Relaxed structures: F-43m ZnTe(110) on I-42d CuInS2(101)

4 cells of ZnTe(110) on 3 of CuInS2(101), with [1-1-1] along [1-3-1]; the film is strained by +1.8% and −4.2% in the plane and +0.3% along its normal. The learned potential PET-MAD placed the film on the substrate, for up to three pairs of terminations. DFT then relaxed up to 6 Å on each side of the interface, with the rest of the substrate held and the rest of the film rigid, and the same atoms of each slab alone.

The interface (30 Cu, 30 In, 60 S, 36 Te and 36 Zn atoms), relaxed in r2SCAN+rVV10:
192
Lattice="8.2456 6.1944 0 -8.2456 6.1944 0 0 0 56" pbc="T T F"
S 1.465 2.058 6.524
S -1.284 8.253 6.524
S 4.213 8.253 6.524
Cu -0.006 0.662 7.161
Cu -2.754 6.857 7.161
Cu 2.743 6.857 7.161
Cu 0.31 3.42 7.812
Cu -2.439 9.614 7.812
Cu 3.059 9.614 7.812
S -4.255 5.568 7.992
S 1.242 5.568 7.992
S 6.739 5.568 7.992
In -5.601 7.635 8.572
In -0.104 7.635 8.572
In 5.393 7.635 8.572
S -1.273 3.237 9.356
S 4.224 3.237 9.356
S 1.476 9.432 9.356
In -2.747 5.154 9.94
In 2.75 5.154 9.94
In 0.001 11.348 9.94
S -6.851 7.053 10.68
S -1.354 7.053 10.68
S 4.143 7.053 10.68
Cu 0.013 2.629 11.163
Cu -2.736 8.823 11.163
Cu 2.762 8.823 11.163
S -4.282 4.486 11.774
S 1.215 4.486 11.774
S -1.534 10.68 11.774
Cu -5.497 6.339 12.39
Cu 0 6.339 12.39
Cu 5.497 6.339 12.39
S -1.374 1.927 12.863
S -4.123 8.122 12.863
S 1.374 8.122 12.863
In -2.748 3.852 13.622
In 2.748 3.852 13.622
In 0 10.046 13.622
S -6.712 5.705 14.237
S -1.215 5.705 14.237
S 4.282 5.705 14.237
In 0 1.364 14.853
In -2.748 7.559 14.853
In 2.748 7.559 14.853
S -4.123 3.289 15.612
S 1.374 3.289 15.612
S -1.374 9.483 15.612
Cu -5.497 5.071 16.085
Cu 0 5.071 16.085
Cu 5.497 5.071 16.085
S -4.282 6.925 16.701
S 1.215 6.925 16.701
S 6.712 6.925 16.701
Cu -2.748 2.584 17.316
Cu 2.748 2.584 17.316
Cu 0 8.778 17.316
S -1.374 4.367 17.789
S 4.123 4.367 17.789
S 1.374 10.561 17.789
In 0 0.097 18.548
In -2.748 6.291 18.548
In 2.749 6.291 18.548
S 1.534 1.95 19.164
S -1.215 8.144 19.164
S 4.282 8.144 19.164
In 0 3.803 19.779
In -2.748 9.998 19.779
In 2.748 9.998 19.779
S -4.123 5.728 20.538
S 1.374 5.728 20.538
S 6.871 5.728 20.538
Cu -5.497 7.51 21.011
Cu 0 7.51 21.011
Cu 5.497 7.51 21.011
S -1.534 3.17 21.627
S 3.963 3.17 21.627
S 1.215 9.364 21.627
Cu -2.748 5.023 22.243
Cu 2.748 5.023 22.243
Cu 0 11.217 22.243
S -6.871 6.806 22.715
S -1.374 6.806 22.715
S 4.123 6.806 22.715
In 0 2.536 23.474
In -2.748 8.73 23.474
In 2.748 8.73 23.474
S -3.963 4.389 24.09
S 1.534 4.389 24.09
S -1.215 10.584 24.09
In -5.497 6.243 24.706
In 0 6.243 24.706
In 5.497 6.243 24.706
S -4.135 8.191 25.439
S 1.336 8.2 25.448
S -1.356 1.955 25.476
Cu -2.699 3.764 25.901
Cu 2.625 3.672 26.005
Cu -0.089 9.939 26.009
S 3.914 5.543 26.48
S -7.08 5.611 26.524
S -1.529 5.636 26.538
Cu 2.826 7.47 27.025
Cu -2.683 7.55 27.084
Cu -0.062 1.235 27.267
S 4.156 9.245 27.577
S 1.335 2.993 27.772
S -1.382 9.306 27.818
In -5.426 5.043 28.266
In 0.035 5.018 28.355
In 5.303 4.998 28.443
S -3.981 6.899 28.813
S 1.55 6.94 28.844
S 6.899 6.761 29.06
In -2.75 2.554 29.589
In 0.099 8.826 29.774
In 2.69 2.325 29.861
S -1.298 4.406 30.336
S 3.868 4.479 30.429
S 1.81 10.529 30.389
Zn 2.454 6.285 30.951
Te 0.502 1.539 31.973
Te 4.363 7.808 31.987
Zn -1.882 5.844 32.062
Zn -6.055 5.779 32.239
Zn 6.538 6.391 32.207
Te -3.957 7.362 32.215
Te 0.24 7.394 32.181
Te 2.389 4.641 34.01
Te -1.805 10.675 34.038
Zn 0.463 2.951 34.209
Zn -3.967 9.082 34.188
Zn -3.842 2.921 34.345
Te -1.741 4.401 34.254
Zn 0.205 9.019 34.282
Te 2.274 10.564 34.376
Te 0.273 1.383 36.328
Zn 2.337 5.879 36.289
Zn 6.489 5.915 36.296
Zn -1.811 5.95 36.365
Zn -5.907 6.018 36.416
Te 0.267 7.508 36.399
Te 4.404 7.495 36.379
Te -3.834 7.589 36.361
Zn 0.279 2.857 38.511
Te -5.905 4.453 38.511
Te -1.783 4.453 38.511
Te 2.34 4.453 38.511
Zn -3.844 9.052 38.511
Zn 0.279 9.052 38.511
Zn 4.401 9.052 38.511
Te -1.783 10.647 38.511
Te 0.279 1.356 40.669
Zn -5.906 5.954 40.669
Zn -1.783 5.954 40.669
Zn 2.34 5.954 40.669
Zn 6.463 5.954 40.669
Te -3.844 7.55 40.669
Te 0.279 7.55 40.669
Te 4.402 7.55 40.669
Zn 0.279 2.857 42.827
Te -5.905 4.453 42.827
Te -1.783 4.453 42.827
Te 2.34 4.453 42.827
Zn -3.844 9.052 42.827
Zn 0.279 9.052 42.827
Zn 4.401 9.052 42.827
Te -1.783 10.647 42.827
Te 0.279 1.382 45.008
Zn -5.904 5.972 44.951
Zn -1.782 5.972 44.951
Zn 2.341 5.972 44.951
Zn 6.464 5.972 44.951
Te -3.844 7.576 45.008
Te 0.279 7.576 45.008
Te 4.402 7.576 45.008
Te -5.907 4.452 47.103
Te -1.784 4.452 47.103
Te 2.339 4.452 47.103
Te -1.784 10.646 47.103
Zn 0.278 2.841 47.228
Zn -3.845 9.036 47.228
Zn 0.278 9.036 47.228
Zn 4.401 9.036 47.228
Zn -5.913 6.441 48.73
Zn -1.79 6.441 48.73
Zn 2.333 6.441 48.73
Zn 6.456 6.441 48.73
Te 0.272 1.531 49.499
Te -3.85 7.726 49.499
Te 0.272 7.726 49.499
Te 4.395 7.725 49.499

The strained slab of F-43m ZnTe(110) alone (36 Te and 36 Zn atoms), relaxed in r2SCAN+rVV10:
72
Lattice="8.2456 6.1944 0 -8.2456 6.1944 0 0 0 30.72" pbc="T T F"
Te 0.27 1.524 6.534
Te -3.853 7.718 6.537
Te 0.27 7.717 6.534
Te 4.393 7.72 6.533
Zn -5.916 6.436 7.302
Zn -1.794 6.436 7.302
Zn 2.33 6.436 7.301
Zn 6.452 6.437 7.303
Zn 0.276 2.839 8.801
Zn -3.848 9.034 8.802
Zn 0.275 9.033 8.802
Zn 4.398 9.033 8.801
Te -1.788 4.45 8.929
Te -5.91 4.45 8.929
Te 2.335 4.451 8.927
Te -1.787 10.645 8.929
Te 0.276 1.383 11.025
Te -3.846 7.578 11.025
Te 0.276 7.577 11.026
Te 4.4 7.577 11.025
Zn -5.906 5.973 11.074
Zn -1.784 5.973 11.074
Zn 2.339 5.973 11.074
Zn 6.462 5.973 11.074
Zn 0.278 2.862 13.2
Te -5.906 4.458 13.2
Te -1.783 4.458 13.2
Te 2.34 4.458 13.2
Zn -3.844 9.056 13.2
Zn 0.278 9.056 13.2
Zn 4.401 9.056 13.2
Te -1.783 10.652 13.2
Te 0.279 1.361 15.358
Zn -5.906 5.959 15.358
Zn -1.783 5.959 15.358
Zn 2.34 5.959 15.358
Zn 6.463 5.959 15.358
Te -3.844 7.555 15.358
Te 0.278 7.555 15.358
Te 4.401 7.555 15.358
Zn 0.278 2.862 17.516
Te -5.906 4.458 17.516
Te -1.783 4.458 17.516
Te 2.34 4.458 17.516
Zn -3.844 9.056 17.516
Zn 0.278 9.056 17.516
Zn 4.401 9.056 17.516
Te -1.783 10.652 17.516
Zn -5.905 5.977 19.64
Zn -1.782 5.977 19.64
Zn 2.341 5.977 19.64
Zn 6.464 5.977 19.64
Te 0.279 1.387 19.696
Te -3.844 7.581 19.696
Te 0.279 7.581 19.696
Te 4.402 7.581 19.696
Te -5.907 4.457 21.792
Te -1.784 4.457 21.792
Te 2.339 4.457 21.792
Te -1.784 10.651 21.792
Zn 0.278 2.846 21.917
Zn -3.845 9.041 21.917
Zn 0.278 9.041 21.917
Zn 4.4 9.041 21.917
Zn -5.913 6.446 23.419
Zn -1.79 6.446 23.419
Zn 2.333 6.446 23.419
Zn 6.455 6.446 23.419
Te 0.272 1.536 24.187
Te -3.851 7.73 24.187
Te 0.272 7.73 24.187
Te 4.395 7.73 24.187

The interface (30 Cu, 30 In, 60 S, 36 Te and 36 Zn atoms), relaxed in r2SCAN+rVV10:
192
Lattice="8.2456 6.1944 0 -8.2456 6.1944 0 0 0 57.6" pbc="T T F"
S -4.144 5.666 7.297
S 1.353 5.666 7.297
S 6.85 5.666 7.297
S -1.138 3.288 8.498
S 4.359 3.288 8.498
S 1.611 9.483 8.498
In -5.107 7.411 8.582
In 0.39 7.411 8.582
In 5.887 7.411 8.582
In -2.731 5.019 9.162
In 2.766 5.019 9.162
In 0.017 11.214 9.162
S -6.98 7.021 10.079
S -1.483 7.021 10.079
S 4.014 7.021 10.079
Cu -0.102 2.672 10.437
Cu -2.851 8.867 10.437
Cu 2.646 8.867 10.437
S -4.26 4.461 11.081
S 1.237 4.461 11.081
S -1.512 10.655 11.081
Cu -5.479 6.309 11.684
Cu 0.018 6.309 11.684
Cu 5.515 6.309 11.684
S -1.388 1.922 12.193
S -4.137 8.117 12.193
S 1.36 8.117 12.193
In -2.748 3.852 12.941
In 2.748 3.852 12.941
In 0 10.046 12.941
S -6.712 5.705 13.557
S -1.215 5.705 13.557
S 4.282 5.705 13.557
In 0 1.364 14.173
In -2.748 7.559 14.173
In 2.748 7.559 14.173
S -4.123 3.289 14.932
S 1.374 3.289 14.932
S -1.374 9.483 14.932
Cu -5.497 5.071 15.404
Cu 0 5.071 15.404
Cu 5.497 5.071 15.404
S -4.282 6.925 16.02
S 1.215 6.925 16.02
S 6.712 6.925 16.02
Cu -2.748 2.584 16.636
Cu 2.748 2.584 16.636
Cu 0 8.778 16.636
S -1.374 4.367 17.109
S 4.123 4.367 17.109
S 1.374 10.561 17.109
In 0 0.097 17.867
In -2.748 6.291 17.867
In 2.749 6.291 17.867
S 1.534 1.95 18.483
S -1.215 8.144 18.483
S 4.282 8.144 18.483
In 0 3.803 19.099
In -2.748 9.998 19.099
In 2.748 9.998 19.099
S -4.123 5.728 19.858
S 1.374 5.728 19.858
S 6.871 5.728 19.858
Cu -5.497 7.51 20.331
Cu 0 7.51 20.331
Cu 5.497 7.51 20.331
S -1.534 3.17 20.946
S 3.963 3.17 20.946
S 1.215 9.364 20.946
Cu -2.748 5.023 21.562
Cu 2.748 5.023 21.562
Cu 0 11.217 21.562
S -6.871 6.806 22.035
S -1.374 6.806 22.035
S 4.123 6.806 22.035
In 0 2.536 22.794
In -2.748 8.73 22.794
In 2.748 8.73 22.794
S -3.963 4.389 23.41
S 1.534 4.389 23.41
S -1.215 10.584 23.41
In -5.497 6.243 24.025
In 0 6.243 24.025
In 5.497 6.243 24.025
S -1.374 1.972 24.784
S -4.123 8.167 24.784
S 1.374 8.167 24.784
Cu -2.748 3.755 25.257
Cu 2.748 3.755 25.257
Cu 0 9.95 25.257
S -7.031 5.609 25.873
S -1.534 5.609 25.873
S 3.963 5.609 25.873
Cu -0.034 1.249 26.522
Cu -2.719 7.492 26.486
Cu 2.729 7.452 26.502
S 1.372 3.018 26.949
S -1.321 9.241 27.005
S 4.176 9.175 26.97
In -5.406 4.949 27.608
In -0.023 4.916 27.712
In 5.543 4.969 27.666
S -3.938 6.819 28.322
S 1.421 6.861 28.304
S 7.027 6.825 28.41
In 2.746 2.453 28.954
In -2.847 2.404 29.088
In -0.009 8.731 29.092
S 3.978 4.54 29.528
S 1.514 10.648 29.627
S -1.402 4.358 29.705
Cu -7.874 6.375 29.908
Cu 2.981 6.552 29.851
Cu -2.636 6.225 30.085
S -1.631 8.148 30.854
S 1.446 1.848 30.954
Cu 0.265 3.696 31.02
Cu -5.013 4.003 31.001
S 3.976 8.097 31.072
Cu -2.923 9.887 31.076
Te -3.688 5.511 32.633
Te 0.667 5.443 32.782
Te 0.52 11.349 32.842
Zn 2.876 6.85 32.907
Zn -5.846 6.971 32.894
Zn -1.412 6.971 32.866
Te 4.762 5.111 33.072
Zn 6.796 6.566 33.523
Zn -3.646 4.002 34.851
Te -1.512 2.445 35.002
Zn 0.628 3.998 34.98
Te 2.647 8.468 34.965
Te 2.55 2.256 35.052
Te -1.502 8.373 35.078
Zn 0.526 10.012 35.054
Zn 4.673 3.724 35.233
Te -3.6 5.351 37.142
Zn 6.741 7.035 37.145
Te 0.579 5.387 37.199
Te 4.69 5.401 37.229
Zn -5.665 6.947 37.197
Zn -1.52 6.912 37.23
Zn 2.632 7 37.161
Te 0.518 11.556 37.184
Te -1.515 2.278 39.34
Te 2.608 2.278 39.34
Zn -3.577 3.873 39.34
Zn 0.546 3.873 39.34
Zn 4.669 3.873 39.34
Te -1.515 8.472 39.34
Te 2.608 8.472 39.34
Zn 0.546 10.068 39.34
Te -3.577 5.375 41.498
Te 0.546 5.375 41.498
Te 4.669 5.375 41.498
Zn -5.638 6.971 41.498
Zn -1.515 6.971 41.498
Zn 2.607 6.971 41.498
Zn 6.73 6.971 41.498
Te 0.546 11.569 41.498
Te -1.515 2.278 43.656
Te 2.608 2.278 43.656
Zn -3.577 3.873 43.656
Zn 0.546 3.873 43.656
Zn 4.669 3.873 43.656
Te -1.515 8.472 43.656
Te 2.608 8.472 43.656
Zn 0.546 10.068 43.656
Te -3.576 5.349 45.837
Te 0.546 5.349 45.837
Te 4.669 5.349 45.837
Zn -5.637 6.953 45.78
Zn -1.514 6.953 45.78
Zn 2.609 6.953 45.78
Zn 6.731 6.953 45.78
Te 0.546 11.543 45.837
Te -1.516 2.279 47.932
Te 2.606 2.279 47.932
Te -1.516 8.473 47.932
Te 2.606 8.473 47.932
Zn -3.577 3.889 48.057
Zn 0.545 3.889 48.057
Zn 4.668 3.889 48.057
Zn 0.545 10.083 48.057
Zn -5.645 6.484 49.559
Zn -1.522 6.484 49.559
Zn 2.6 6.484 49.559
Zn 6.723 6.484 49.559
Te -3.583 5.199 50.328
Te 0.54 5.199 50.328
Te 4.663 5.199 50.328
Te 0.54 11.394 50.328
